Relaxed structures from a DFT study of these cases:
- a 2-atom Ag cluster on bare wurtzite ZnO(10-10)
- a single Ag adatom on bare wurtzite ZnO(10-10)
- a 3-atom Ag cluster on bare wurtzite ZnO(10-10)
- a 4-atom Ag cluster on bare wurtzite ZnO(10-10)
- a 5-atom Ag cluster on bare wurtzite ZnO(10-10)
- a 6-atom Ag cluster on bare wurtzite ZnO(10-10)

They can include metastable forms and reference structures, such as a clean host or a free molecule. Learned potentials proposed many of the starting structures, and made any amorphous part.

A slab (AgO64Zn64, net moment 1 μB), relaxed in r2SCAN+rVV10 with the first 64 atoms held:
129
Lattice="12.9027 0 0 0 10.3924 0 0 0 27.8" pbc="T T F"
O 1.607 1.972 2
O 4.833 1.972 2
O 8.059 1.972 2
O 11.284 1.972 2
O 1.607 7.168 2
O 4.833 7.168 2
O 8.059 7.168 2
O 11.284 7.168 2
Zn 1.607 0.163 2.344
Zn 4.833 0.163 2.344
Zn 8.059 0.163 2.344
Zn 11.284 0.163 2.344
Zn 1.607 5.359 2.344
Zn 4.833 5.359 2.344
Zn 8.059 5.359 2.344
Zn 11.284 5.359 2.344
Zn 3.22 2.578 2.815
Zn 6.446 2.578 2.815
Zn 9.671 2.578 2.815
Zn 12.897 2.578 2.815
Zn 3.22 7.774 2.815
Zn 6.446 7.774 2.815
Zn 9.671 7.774 2.815
Zn 12.897 7.774 2.815
O 3.22 4.541 2.964
O 6.446 4.541 2.964
O 9.671 4.541 2.964
O 12.897 4.541 2.964
O 3.22 9.737 2.964
O 6.446 9.737 2.964
O 9.671 9.737 2.964
O 12.897 9.737 2.964
O 3.22 1.941 4.765
O 6.446 1.941 4.765
O 9.671 1.941 4.765
O 12.897 1.941 4.765
O 3.22 7.137 4.765
O 6.446 7.137 4.765
O 9.671 7.137 4.765
O 12.897 7.137 4.765
Zn 3.22 5.179 4.878
Zn 6.446 5.179 4.878
Zn 9.671 5.179 4.878
Zn 12.897 5.179 4.878
Zn 3.22 10.376 4.878
Zn 6.446 10.376 4.878
Zn 9.671 10.376 4.878
Zn 12.897 10.376 4.878
Zn 1.607 2.556 5.675
Zn 4.833 2.556 5.675
Zn 8.059 2.556 5.675
Zn 11.284 2.556 5.675
Zn 1.607 7.752 5.675
Zn 4.833 7.752 5.675
Zn 8.059 7.752 5.675
Zn 11.284 7.752 5.675
O 1.607 4.53 5.758
O 4.833 4.53 5.758
O 8.059 4.53 5.758
O 11.284 4.53 5.758
O 1.607 9.726 5.758
O 4.833 9.726 5.758
O 8.059 9.726 5.758
O 11.284 9.726 5.758
O 1.621 1.937 7.566
O 4.833 1.93 7.551
O 8.046 1.937 7.566
O 11.284 1.932 7.565
Zn 1.6 5.15 7.639
Zn 4.833 5.154 7.637
Zn 8.065 5.15 7.639
Zn 11.284 5.151 7.642
O 1.601 7.127 7.558
O 4.833 7.13 7.559
O 8.065 7.128 7.558
O 11.284 7.128 7.561
Zn 1.607 10.358 7.638
Zn 4.833 10.357 7.63
Zn 8.059 10.358 7.638
Zn 11.284 10.35 7.646
Zn 0.002 2.573 8.448
Zn 9.664 2.574 8.448
Zn 3.215 7.762 8.435
Zn 6.45 7.763 8.436
Zn 9.673 7.777 8.442
Zn 12.895 7.778 8.442
Zn 3.243 2.588 8.468
Zn 6.424 2.588 8.468
O 3.217 4.547 8.537
O 6.449 4.547 8.537
O 3.226 9.724 8.548
O 6.44 9.724 8.548
O 9.674 4.535 8.552
O 12.895 4.533 8.552
O -0.001 9.737 8.56
O 9.666 9.736 8.56
O 0.003 1.935 10.367
O 3.248 1.948 10.356
O 6.418 1.948 10.355
O 9.666 1.935 10.366
O 3.207 7.121 10.351
O 6.459 7.122 10.352
O 9.671 7.131 10.356
O 12.896 7.131 10.355
Zn 3.203 10.386 10.448
Zn 6.462 10.386 10.448
Zn 3.22 5.136 10.485
Zn 6.445 5.136 10.485
Zn 9.669 5.162 10.498
Zn 12.898 5.162 10.497
Zn 0.002 10.366 10.512
Zn 9.665 10.366 10.51
Zn 1.63 2.741 10.991
Zn 8.038 2.739 10.99
Zn 11.286 2.751 10.976
Zn 1.602 7.948 10.975
Zn 4.833 7.871 10.971
Zn 11.284 7.948 10.973
Zn 8.064 7.951 10.975
Zn 4.834 2.701 11.291
O 1.604 4.557 11.315
O 4.832 4.566 11.297
O 8.06 4.556 11.315
O 11.284 4.562 11.314
O 4.833 9.709 11.321
O 1.628 9.759 11.329
O 8.038 9.761 11.329
O 11.284 9.757 11.318
Ag 4.833 0.769 13.014

A slab (AgO64Zn64, net moment 1 μB), relaxed in r2SCAN+rVV10 with the first 64 atoms held:
129
Lattice="12.9027 0 0 0 10.3924 0 0 0 27.8" pbc="T T F"
O 1.607 1.972 2
O 4.833 1.972 2
O 8.059 1.972 2
O 11.284 1.972 2
O 1.607 7.168 2
O 4.833 7.168 2
O 8.059 7.168 2
O 11.284 7.168 2
Zn 1.607 0.163 2.344
Zn 4.833 0.163 2.344
Zn 8.059 0.163 2.344
Zn 11.284 0.163 2.344
Zn 1.607 5.359 2.344
Zn 4.833 5.359 2.344
Zn 8.059 5.359 2.344
Zn 11.284 5.359 2.344
Zn 3.22 2.578 2.815
Zn 6.446 2.578 2.815
Zn 9.671 2.578 2.815
Zn 12.897 2.578 2.815
Zn 3.22 7.774 2.815
Zn 6.446 7.774 2.815
Zn 9.671 7.774 2.815
Zn 12.897 7.774 2.815
O 3.22 4.541 2.964
O 6.446 4.541 2.964
O 9.671 4.541 2.964
O 12.897 4.541 2.964
O 3.22 9.737 2.964
O 6.446 9.737 2.964
O 9.671 9.737 2.964
O 12.897 9.737 2.964
O 3.22 1.941 4.765
O 6.446 1.941 4.765
O 9.671 1.941 4.765
O 12.897 1.941 4.765
O 3.22 7.137 4.765
O 6.446 7.137 4.765
O 9.671 7.137 4.765
O 12.897 7.137 4.765
Zn 3.22 5.179 4.878
Zn 6.446 5.179 4.878
Zn 9.671 5.179 4.878
Zn 12.897 5.179 4.878
Zn 3.22 10.376 4.878
Zn 6.446 10.376 4.878
Zn 9.671 10.376 4.878
Zn 12.897 10.376 4.878
Zn 1.607 2.556 5.675
Zn 4.833 2.556 5.675
Zn 8.059 2.556 5.675
Zn 11.284 2.556 5.675
Zn 1.607 7.752 5.675
Zn 4.833 7.752 5.675
Zn 8.059 7.752 5.675
Zn 11.284 7.752 5.675
O 1.607 4.53 5.758
O 4.833 4.53 5.758
O 8.059 4.53 5.758
O 11.284 4.53 5.758
O 1.607 9.726 5.758
O 4.833 9.726 5.758
O 8.059 9.726 5.758
O 11.284 9.726 5.758
O 1.598 1.931 7.552
O 4.843 1.931 7.552
O 8.051 1.939 7.57
O 11.292 1.939 7.57
Zn 8.057 5.147 7.647
Zn 11.285 5.147 7.647
Zn 1.589 5.159 7.627
Zn 4.85 5.159 7.627
O 1.602 7.13 7.56
O 4.838 7.13 7.56
O 8.058 7.123 7.561
O 11.285 7.123 7.561
Zn 1.603 10.352 7.64
Zn 4.837 10.352 7.64
Zn 8.057 10.355 7.641
Zn 11.286 10.355 7.641
Zn 3.22 2.569 8.426
Zn 9.672 2.578 8.447
Zn 3.22 7.786 8.423
Zn 6.45 7.776 8.446
Zn 9.671 7.774 8.441
Zn 12.893 7.777 8.446
Zn 0.007 2.576 8.47
Zn 6.434 2.577 8.469
O 3.22 4.534 8.502
O 3.22 9.735 8.541
O 9.671 9.733 8.549
O -0.001 4.539 8.57
O 6.441 4.539 8.57
O 9.671 4.538 8.562
O 6.448 9.735 8.557
O 12.895 9.735 8.557
O 3.22 1.931 10.298
O 3.22 7.135 10.338
O 9.673 1.939 10.365
O 0.018 1.953 10.388
O 6.423 1.953 10.387
Zn 3.22 5.178 10.375
O 6.444 7.12 10.361
O 9.671 7.13 10.358
O 12.9 7.12 10.361
Zn 0 5.155 10.512
Zn 6.44 5.155 10.513
Zn 9.67 5.165 10.51
Zn 3.22 10.369 10.488
Zn 6.442 10.376 10.502
Zn 9.672 10.364 10.494
Zn 12.901 10.375 10.502
Zn 8.056 2.745 10.99
Zn 11.289 2.748 10.99
Zn 11.287 7.95 10.97
Zn 1.608 7.954 10.966
Zn 4.833 7.953 10.966
Zn 8.056 7.952 10.97
Zn 1.641 2.685 11.116
Zn 4.8 2.687 11.113
O 1.647 4.569 11.33
O 4.792 4.57 11.33
O 8.053 4.559 11.331
O 11.288 4.561 11.331
O 1.611 9.759 11.314
O 4.83 9.759 11.314
O 8.057 9.762 11.31
O 11.287 9.76 11.31
Ag 3.216 3.769 13.058

A slab (AgO64Zn64, net moment 1 μB), relaxed in r2SCAN+rVV10 with the first 64 atoms held:
129
Lattice="12.9027 0 0 0 10.3924 0 0 0 27.8" pbc="T T F"
O 1.607 1.972 2
O 4.833 1.972 2
O 8.059 1.972 2
O 11.284 1.972 2
O 1.607 7.168 2
O 4.833 7.168 2
O 8.059 7.168 2
O 11.284 7.168 2
Zn 1.607 0.163 2.344
Zn 4.833 0.163 2.344
Zn 8.059 0.163 2.344
Zn 11.284 0.163 2.344
Zn 1.607 5.359 2.344
Zn 4.833 5.359 2.344
Zn 8.059 5.359 2.344
Zn 11.284 5.359 2.344
Zn 3.22 2.578 2.815
Zn 6.446 2.578 2.815
Zn 9.671 2.578 2.815
Zn 12.897 2.578 2.815
Zn 3.22 7.774 2.815
Zn 6.446 7.774 2.815
Zn 9.671 7.774 2.815
Zn 12.897 7.774 2.815
O 3.22 4.541 2.964
O 6.446 4.541 2.964
O 9.671 4.541 2.964
O 12.897 4.541 2.964
O 3.22 9.737 2.964
O 6.446 9.737 2.964
O 9.671 9.737 2.964
O 12.897 9.737 2.964
O 3.22 1.941 4.765
O 6.446 1.941 4.765
O 9.671 1.941 4.765
O 12.897 1.941 4.765
O 3.22 7.137 4.765
O 6.446 7.137 4.765
O 9.671 7.137 4.765
O 12.897 7.137 4.765
Zn 3.22 5.179 4.878
Zn 6.446 5.179 4.878
Zn 9.671 5.179 4.878
Zn 12.897 5.179 4.878
Zn 3.22 10.376 4.878
Zn 6.446 10.376 4.878
Zn 9.671 10.376 4.878
Zn 12.897 10.376 4.878
Zn 1.607 2.556 5.675
Zn 4.833 2.556 5.675
Zn 8.059 2.556 5.675
Zn 11.284 2.556 5.675
Zn 1.607 7.752 5.675
Zn 4.833 7.752 5.675
Zn 8.059 7.752 5.675
Zn 11.284 7.752 5.675
O 1.607 4.53 5.758
O 4.833 4.53 5.758
O 8.059 4.53 5.758
O 11.284 4.53 5.758
O 1.607 9.726 5.758
O 4.833 9.726 5.758
O 8.059 9.726 5.758
O 11.284 9.726 5.758
O 1.622 1.937 7.566
O 4.832 1.93 7.551
O 8.044 1.937 7.565
O 11.283 1.932 7.564
Zn 8.066 5.15 7.639
Zn 1.6 5.151 7.639
Zn 4.832 5.152 7.639
Zn 11.284 5.151 7.642
O 1.602 7.128 7.558
O 4.832 7.13 7.559
O 8.066 7.127 7.557
O 11.285 7.129 7.56
Zn 1.609 10.359 7.639
Zn 4.832 10.357 7.631
Zn 8.059 10.358 7.637
Zn 11.284 10.35 7.647
Zn 0.001 2.575 8.443
Zn 9.663 2.575 8.446
Zn 3.215 7.766 8.436
Zn 6.451 7.761 8.433
Zn 9.674 7.778 8.442
Zn 12.896 7.779 8.441
Zn 3.244 2.587 8.47
Zn 6.422 2.589 8.467
O 3.216 4.545 8.539
O 6.449 4.546 8.537
O 6.441 9.723 8.546
O 9.674 4.534 8.553
O 12.894 4.535 8.552
O 0 9.738 8.56
O 3.226 9.726 8.554
O 9.666 9.737 8.561
O 3.205 7.122 10.349
O 6.462 7.12 10.347
O -0.001 1.94 10.36
O 6.417 1.948 10.353
O 9.662 1.94 10.364
O 3.247 1.952 10.36
O 9.675 7.134 10.355
O 12.896 7.137 10.354
Zn 6.465 10.384 10.442
Zn 3.22 5.138 10.487
Zn 6.445 5.136 10.486
Zn 9.67 5.165 10.501
Zn 12.895 5.169 10.5
Zn 0.002 10.372 10.513
Zn 3.207 10.39 10.46
Zn 9.664 10.372 10.513
Zn 8.033 2.744 10.987
Zn 1.625 2.751 10.978
Zn 11.282 2.755 10.971
Zn 4.835 7.865 10.967
Zn 8.065 7.948 10.974
Zn 1.603 7.952 10.975
Zn 11.285 7.956 10.972
Zn 4.833 2.701 11.295
O 1.602 4.564 11.315
O 4.832 4.566 11.296
O 8.061 4.559 11.317
O 11.284 4.564 11.318
O 4.836 9.702 11.314
O 1.626 9.762 11.33
O 8.038 9.759 11.328
O 11.284 9.765 11.32
Ag 4.905 0.764 13.003

A slab (AgO64Zn64, net moment 1 μB), relaxed in r2SCAN+rVV10 with the first 64 atoms held:
129
Lattice="12.9027 0 0 0 10.3924 0 0 0 27.8" pbc="T T F"
O 1.607 1.972 2
O 4.833 1.972 2
O 8.059 1.972 2
O 11.284 1.972 2
O 1.607 7.168 2
O 4.833 7.168 2
O 8.059 7.168 2
O 11.284 7.168 2
Zn 1.607 0.163 2.344
Zn 4.833 0.163 2.344
Zn 8.059 0.163 2.344
Zn 11.284 0.163 2.344
Zn 1.607 5.359 2.344
Zn 4.833 5.359 2.344
Zn 8.059 5.359 2.344
Zn 11.284 5.359 2.344
Zn 3.22 2.578 2.815
Zn 6.446 2.578 2.815
Zn 9.671 2.578 2.815
Zn 12.897 2.578 2.815
Zn 3.22 7.774 2.815
Zn 6.446 7.774 2.815
Zn 9.671 7.774 2.815
Zn 12.897 7.774 2.815
O 3.22 4.541 2.964
O 6.446 4.541 2.964
O 9.671 4.541 2.964
O 12.897 4.541 2.964
O 3.22 9.737 2.964
O 6.446 9.737 2.964
O 9.671 9.737 2.964
O 12.897 9.737 2.964
O 3.22 1.941 4.765
O 6.446 1.941 4.765
O 9.671 1.941 4.765
O 12.897 1.941 4.765
O 3.22 7.137 4.765
O 6.446 7.137 4.765
O 9.671 7.137 4.765
O 12.897 7.137 4.765
Zn 3.22 5.179 4.878
Zn 6.446 5.179 4.878
Zn 9.671 5.179 4.878
Zn 12.897 5.179 4.878
Zn 3.22 10.376 4.878
Zn 6.446 10.376 4.878
Zn 9.671 10.376 4.878
Zn 12.897 10.376 4.878
Zn 1.607 2.556 5.675
Zn 4.833 2.556 5.675
Zn 8.059 2.556 5.675
Zn 11.284 2.556 5.675
Zn 1.607 7.752 5.675
Zn 4.833 7.752 5.675
Zn 8.059 7.752 5.675
Zn 11.284 7.752 5.675
O 1.607 4.53 5.758
O 4.833 4.53 5.758
O 8.059 4.53 5.758
O 11.284 4.53 5.758
O 1.607 9.726 5.758
O 4.833 9.726 5.758
O 8.059 9.726 5.758
O 11.284 9.726 5.758
O 1.601 1.939 7.552
O 4.84 1.938 7.552
O 8.041 1.938 7.575
O 11.3 1.937 7.575
Zn 1.584 5.152 7.636
Zn 4.855 5.152 7.637
Zn 8.059 5.151 7.644
Zn 11.284 5.151 7.645
O 1.586 7.126 7.555
O 4.853 7.126 7.555
O 8.056 7.132 7.565
O 11.287 7.132 7.565
Zn 1.582 10.366 7.618
Zn 4.858 10.365 7.618
Zn 8.051 10.356 7.651
Zn 11.292 10.355 7.651
Zn 3.222 2.641 8.396
Zn 9.671 2.573 8.446
Zn 3.22 7.707 8.423
Zn 9.671 7.784 8.439
O 3.22 9.675 8.444
Zn 0.014 2.578 8.495
Zn 6.424 2.578 8.497
O 3.22 4.587 8.53
Zn 6.449 7.779 8.457
Zn 12.894 7.779 8.457
O 6.452 4.539 8.561
O 9.671 4.534 8.55
O 12.891 4.539 8.562
O 0.006 9.742 8.588
O 6.434 9.741 8.587
O 9.671 9.743 8.56
O 3.221 1.929 10.226
Zn 3.216 10.356 10.256
O 9.671 1.948 10.372
O 0.035 1.956 10.41
O 6.404 1.957 10.411
O 0.016 7.141 10.377
O 3.218 7.142 10.36
O 6.425 7.139 10.377
O 9.671 7.142 10.353
Zn 0.015 -0.001 10.537
Zn 6.426 0.001 10.534
Zn 3.22 5.149 10.496
Zn 0.019 5.154 10.514
Zn 6.422 5.152 10.513
Zn 9.671 5.171 10.496
Zn 9.671 10.374 10.516
Zn 8.042 2.761 10.981
Zn 11.3 2.763 10.981
Zn 8.055 7.947 10.972
Zn 11.287 7.947 10.972
Zn 1.615 7.972 10.993
Zn 4.824 7.965 10.991
Zn 1.686 2.676 11.178
Zn 4.755 2.672 11.204
O 1.62 4.53 11.315
O 4.82 4.53 11.312
O 8.056 4.577 11.312
O 11.287 4.578 11.312
O 4.758 9.796 11.346
O 8.044 9.759 11.32
O 11.298 9.759 11.32
O 1.684 9.801 11.35
Ag 3.283 0.867 12.753

A slab (AgO64Zn64, net moment 1 μB), relaxed in PBEsol with the first 64 atoms held:
129
Lattice="12.9027 0 0 0 10.3924 0 0 0 27.8" pbc="T T F"
O 1.607 1.972 2
O 4.833 1.972 2
O 8.059 1.972 2
O 11.284 1.972 2
O 1.607 7.168 2
O 4.833 7.168 2
O 8.059 7.168 2
O 11.284 7.168 2
Zn 1.607 0.163 2.344
Zn 4.833 0.163 2.344
Zn 8.059 0.163 2.344
Zn 11.284 0.163 2.344
Zn 1.607 5.359 2.344
Zn 4.833 5.359 2.344
Zn 8.059 5.359 2.344
Zn 11.284 5.359 2.344
Zn 3.22 2.578 2.815
Zn 6.446 2.578 2.815
Zn 9.671 2.578 2.815
Zn 12.897 2.578 2.815
Zn 3.22 7.774 2.815
Zn 6.446 7.774 2.815
Zn 9.671 7.774 2.815
Zn 12.897 7.774 2.815
O 3.22 4.541 2.964
O 6.446 4.541 2.964
O 9.671 4.541 2.964
O 12.897 4.541 2.964
O 3.22 9.737 2.964
O 6.446 9.737 2.964
O 9.671 9.737 2.964
O 12.897 9.737 2.964
O 3.22 1.941 4.765
O 6.446 1.941 4.765
O 9.671 1.941 4.765
O 12.897 1.941 4.765
O 3.22 7.137 4.765
O 6.446 7.137 4.765
O 9.671 7.137 4.765
O 12.897 7.137 4.765
Zn 3.22 5.179 4.878
Zn 6.446 5.179 4.878
Zn 9.671 5.179 4.878
Zn 12.897 5.179 4.878
Zn 3.22 10.376 4.878
Zn 6.446 10.376 4.878
Zn 9.671 10.376 4.878
Zn 12.897 10.376 4.878
Zn 1.607 2.556 5.675
Zn 4.833 2.556 5.675
Zn 8.059 2.556 5.675
Zn 11.284 2.556 5.675
Zn 1.607 7.752 5.675
Zn 4.833 7.752 5.675
Zn 8.059 7.752 5.675
Zn 11.284 7.752 5.675
O 1.607 4.53 5.758
O 4.833 4.53 5.758
O 8.059 4.53 5.758
O 11.284 4.53 5.758
O 1.607 9.726 5.758
O 4.833 9.726 5.758
O 8.059 9.726 5.758
O 11.284 9.726 5.758
O 1.619 1.937 7.568
O 4.832 1.934 7.557
O 8.048 1.937 7.567
O 11.284 1.932 7.567
Zn 1.601 5.151 7.644
Zn 4.832 5.154 7.642
Zn 8.066 5.151 7.644
Zn 11.284 5.151 7.647
O 1.603 7.13 7.564
O 4.832 7.132 7.564
O 8.063 7.13 7.563
O 11.284 7.129 7.565
Zn 1.606 10.357 7.642
Zn 4.832 10.358 7.635
Zn 8.061 10.357 7.642
Zn 11.284 10.349 7.651
Zn 3.216 7.765 8.448
Zn 6.449 7.763 8.448
Zn 9.673 7.781 8.45
Zn 12.895 7.781 8.449
Zn 0 2.576 8.453
Zn 3.238 2.593 8.471
Zn 6.428 2.595 8.466
Zn 9.665 2.576 8.455
O 9.674 4.537 8.566
O 12.895 4.537 8.566
O 3.217 4.553 8.556
O 6.448 4.554 8.555
O 3.226 9.729 8.562
O 6.441 9.727 8.559
O 9.667 9.741 8.575
O 12.901 9.741 8.574
O 9.666 1.94 10.378
O 12.901 1.94 10.376
O 3.237 1.954 10.366
O 6.43 1.954 10.359
O 3.211 7.13 10.372
O 6.455 7.13 10.372
O 9.673 7.136 10.368
O 12.895 7.136 10.368
Zn 3.192 0 10.464
Zn 3.223 5.147 10.51
Zn 6.443 5.147 10.51
Zn 9.671 5.17 10.519
Zn 12.897 5.17 10.518
Zn -0.001 10.372 10.533
Zn 6.475 10.391 10.457
Zn 9.665 10.372 10.534
Zn 1.62 2.771 10.977
Zn 8.044 2.77 10.981
Zn 11.284 2.775 10.967
Zn 4.833 7.904 10.977
Zn 1.599 7.967 10.974
Zn 8.066 7.967 10.975
Zn 11.284 7.971 10.969
Zn 4.835 2.711 11.258
O 1.605 4.578 11.347
O 4.833 4.571 11.331
O 8.06 4.578 11.348
O 11.284 4.577 11.348
O 4.834 9.74 11.345
O 1.623 9.77 11.361
O 8.04 9.77 11.362
O 11.284 9.772 11.353
Ag 4.896 0.804 13

A slab (AgO64Zn64, net moment 1 μB), relaxed in rev-vdW-DF2 with the first 64 atoms held:
129
Lattice="12.9027 0 0 0 10.3924 0 0 0 27.8" pbc="T T F"
O 1.607 1.972 2
O 4.833 1.972 2
O 8.059 1.972 2
O 11.284 1.972 2
O 1.607 7.168 2
O 4.833 7.168 2
O 8.059 7.168 2
O 11.284 7.168 2
Zn 1.607 0.163 2.344
Zn 4.833 0.163 2.344
Zn 8.059 0.163 2.344
Zn 11.284 0.163 2.344
Zn 1.607 5.359 2.344
Zn 4.833 5.359 2.344
Zn 8.059 5.359 2.344
Zn 11.284 5.359 2.344
Zn 3.22 2.578 2.815
Zn 6.446 2.578 2.815
Zn 9.671 2.578 2.815
Zn 12.897 2.578 2.815
Zn 3.22 7.774 2.815
Zn 6.446 7.774 2.815
Zn 9.671 7.774 2.815
Zn 12.897 7.774 2.815
O 3.22 4.541 2.964
O 6.446 4.541 2.964
O 9.671 4.541 2.964
O 12.897 4.541 2.964
O 3.22 9.737 2.964
O 6.446 9.737 2.964
O 9.671 9.737 2.964
O 12.897 9.737 2.964
O 3.22 1.941 4.765
O 6.446 1.941 4.765
O 9.671 1.941 4.765
O 12.897 1.941 4.765
O 3.22 7.137 4.765
O 6.446 7.137 4.765
O 9.671 7.137 4.765
O 12.897 7.137 4.765
Zn 3.22 5.179 4.878
Zn 6.446 5.179 4.878
Zn 9.671 5.179 4.878
Zn 12.897 5.179 4.878
Zn 3.22 10.376 4.878
Zn 6.446 10.376 4.878
Zn 9.671 10.376 4.878
Zn 12.897 10.376 4.878
Zn 1.607 2.556 5.675
Zn 4.833 2.556 5.675
Zn 8.059 2.556 5.675
Zn 11.284 2.556 5.675
Zn 1.607 7.752 5.675
Zn 4.833 7.752 5.675
Zn 8.059 7.752 5.675
Zn 11.284 7.752 5.675
O 1.607 4.53 5.758
O 4.833 4.53 5.758
O 8.059 4.53 5.758
O 11.284 4.53 5.758
O 1.607 9.726 5.758
O 4.833 9.726 5.758
O 8.059 9.726 5.758
O 11.284 9.726 5.758
O 1.618 1.938 7.589
O 4.834 1.934 7.578
O 8.046 1.938 7.591
O 11.286 1.934 7.59
O 1.601 7.129 7.583
O 4.834 7.131 7.584
O 8.062 7.13 7.584
O 11.284 7.13 7.586
Zn 1.6 5.14 7.668
Zn 4.835 5.142 7.667
Zn 8.065 5.14 7.669
Zn 11.284 5.141 7.672
Zn 1.603 10.348 7.666
Zn 4.835 10.348 7.659
Zn 8.059 10.348 7.669
Zn 11.285 10.341 7.677
Zn 0.002 2.562 8.517
Zn 3.239 2.579 8.527
Zn 6.426 2.573 8.537
Zn 9.665 2.561 8.513
Zn 3.217 7.744 8.504
Zn 6.449 7.751 8.506
Zn 9.672 7.767 8.508
Zn 12.895 7.766 8.51
O 6.449 4.547 8.613
O 9.674 4.536 8.623
O 12.895 4.536 8.625
O 3.217 4.551 8.611
O -0.001 9.739 8.634
O 3.225 9.721 8.61
O 6.44 9.728 8.623
O 9.667 9.74 8.632
O 3.245 1.942 10.432
O 6.421 1.947 10.45
O 3.21 7.119 10.442
O 6.452 7.12 10.442
O 9.672 7.131 10.441
O 12.898 7.129 10.444
O 0.004 1.935 10.456
O 9.668 1.935 10.452
Zn 3.197 10.369 10.523
Zn 6.463 10.375 10.549
Zn -0.001 5.15 10.598
Zn 3.223 5.123 10.585
Zn 6.442 5.124 10.585
Zn 9.671 5.153 10.594
Zn 0.002 10.356 10.613
Zn 9.665 10.356 10.611
Zn 1.636 2.729 11.138
Zn 8.041 2.739 11.126
Zn 11.287 2.746 11.117
Zn 1.603 7.938 11.121
Zn 4.831 7.869 11.124
Zn 8.062 7.937 11.119
Zn 11.284 7.939 11.115
Zn 4.828 2.682 11.412
O 4.833 4.56 11.447
O 1.607 4.559 11.466
O 8.061 4.566 11.461
O 11.285 4.569 11.463
O 4.827 9.726 11.466
O 1.631 9.762 11.475
O 8.039 9.76 11.472
O 11.285 9.761 11.468
Ag 4.668 0.767 13.193

A slab (Ag2O64Zn64), relaxed in r2SCAN+rVV10 with the first 64 atoms held:
130
Lattice="12.9027 0 0 0 10.3924 0 0 0 27.8" pbc="T T F"
O 1.607 1.972 2
O 4.833 1.972 2
O 8.059 1.972 2
O 11.284 1.972 2
O 1.607 7.168 2
O 4.833 7.168 2
O 8.059 7.168 2
O 11.284 7.168 2
Zn 1.607 0.163 2.344
Zn 4.833 0.163 2.344
Zn 8.059 0.163 2.344
Zn 11.284 0.163 2.344
Zn 1.607 5.359 2.344
Zn 4.833 5.359 2.344
Zn 8.059 5.359 2.344
Zn 11.284 5.359 2.344
Zn 3.22 2.578 2.815
Zn 6.446 2.578 2.815
Zn 9.671 2.578 2.815
Zn 12.897 2.578 2.815
Zn 3.22 7.774 2.815
Zn 6.446 7.774 2.815
Zn 9.671 7.774 2.815
Zn 12.897 7.774 2.815
O 3.22 4.541 2.964
O 6.446 4.541 2.964
O 9.671 4.541 2.964
O 12.897 4.541 2.964
O 3.22 9.737 2.964
O 6.446 9.737 2.964
O 9.671 9.737 2.964
O 12.897 9.737 2.964
O 3.22 1.941 4.765
O 6.446 1.941 4.765
O 9.671 1.941 4.765
O 12.897 1.941 4.765
O 3.22 7.137 4.765
O 6.446 7.137 4.765
O 9.671 7.137 4.765
O 12.897 7.137 4.765
Zn 3.22 5.179 4.878
Zn 6.446 5.179 4.878
Zn 9.671 5.179 4.878
Zn 12.897 5.179 4.878
Zn 3.22 10.376 4.878
Zn 6.446 10.376 4.878
Zn 9.671 10.376 4.878
Zn 12.897 10.376 4.878
Zn 1.607 2.556 5.675
Zn 4.833 2.556 5.675
Zn 8.059 2.556 5.675
Zn 11.284 2.556 5.675
Zn 1.607 7.752 5.675
Zn 4.833 7.752 5.675
Zn 8.059 7.752 5.675
Zn 11.284 7.752 5.675
O 1.607 4.53 5.758
O 4.833 4.53 5.758
O 8.059 4.53 5.758
O 11.284 4.53 5.758
O 1.607 9.726 5.758
O 4.833 9.726 5.758
O 8.059 9.726 5.758
O 11.284 9.726 5.758
O 1.604 7.124 7.545
O 1.604 1.934 7.558
O 4.843 1.931 7.555
O 8.058 1.93 7.56
O 11.277 1.93 7.556
Zn 1.605 5.161 7.63
Zn 4.833 5.162 7.638
Zn 8.058 5.155 7.647
Zn 11.287 5.163 7.641
O 4.825 7.131 7.561
O 8.057 7.13 7.568
O 11.3 7.134 7.568
Zn 1.603 10.35 7.636
Zn 4.843 10.347 7.636
Zn 8.057 10.344 7.645
Zn 11.277 10.345 7.639
Zn 3.226 2.563 8.428
Zn 6.449 2.581 8.443
Zn 9.669 2.58 8.44
Zn 12.89 2.571 8.433
Zn 9.68 7.77 8.448
O 3.214 4.524 8.542
Zn 0.022 7.778 8.477
Zn 3.197 7.785 8.453
Zn 6.435 7.769 8.456
O 3.224 9.745 8.529
O 12.893 9.739 8.537
O 0.001 4.532 8.557
O 6.441 4.54 8.563
O 9.676 4.54 8.559
O 6.446 9.73 8.557
O 9.669 9.73 8.555
O 3.245 1.919 10.34
O 12.873 1.921 10.344
O 3.183 7.142 10.319
O 6.442 1.929 10.357
O 9.671 1.933 10.354
Zn 3.228 5.191 10.437
O 0.042 7.148 10.365
O 6.429 7.137 10.376
O 9.678 7.134 10.368
Zn 6.436 5.175 10.513
Zn 9.675 5.171 10.508
Zn 12.896 5.192 10.467
Zn 3.227 10.326 10.47
Zn 12.892 10.328 10.48
Zn 6.433 10.35 10.507
Zn 9.674 10.355 10.502
Zn 1.608 2.648 10.954
Zn 8.057 2.749 10.966
Zn 4.838 2.764 10.965
Zn 11.277 2.764 10.966
Zn 4.785 7.92 11.009
Zn 8.055 7.949 10.974
Zn 11.316 7.927 10.986
O 1.613 4.478 11.325
O 4.804 4.571 11.327
O 8.056 4.559 11.313
O 11.305 4.572 11.325
Zn 1.62 7.886 11.333
O 4.827 9.741 11.334
O 11.282 9.744 11.32
O 1.61 9.793 11.302
O 8.056 9.76 11.318
Ag 1.805 5.902 13.018
Ag 2.085 8.349 13.801
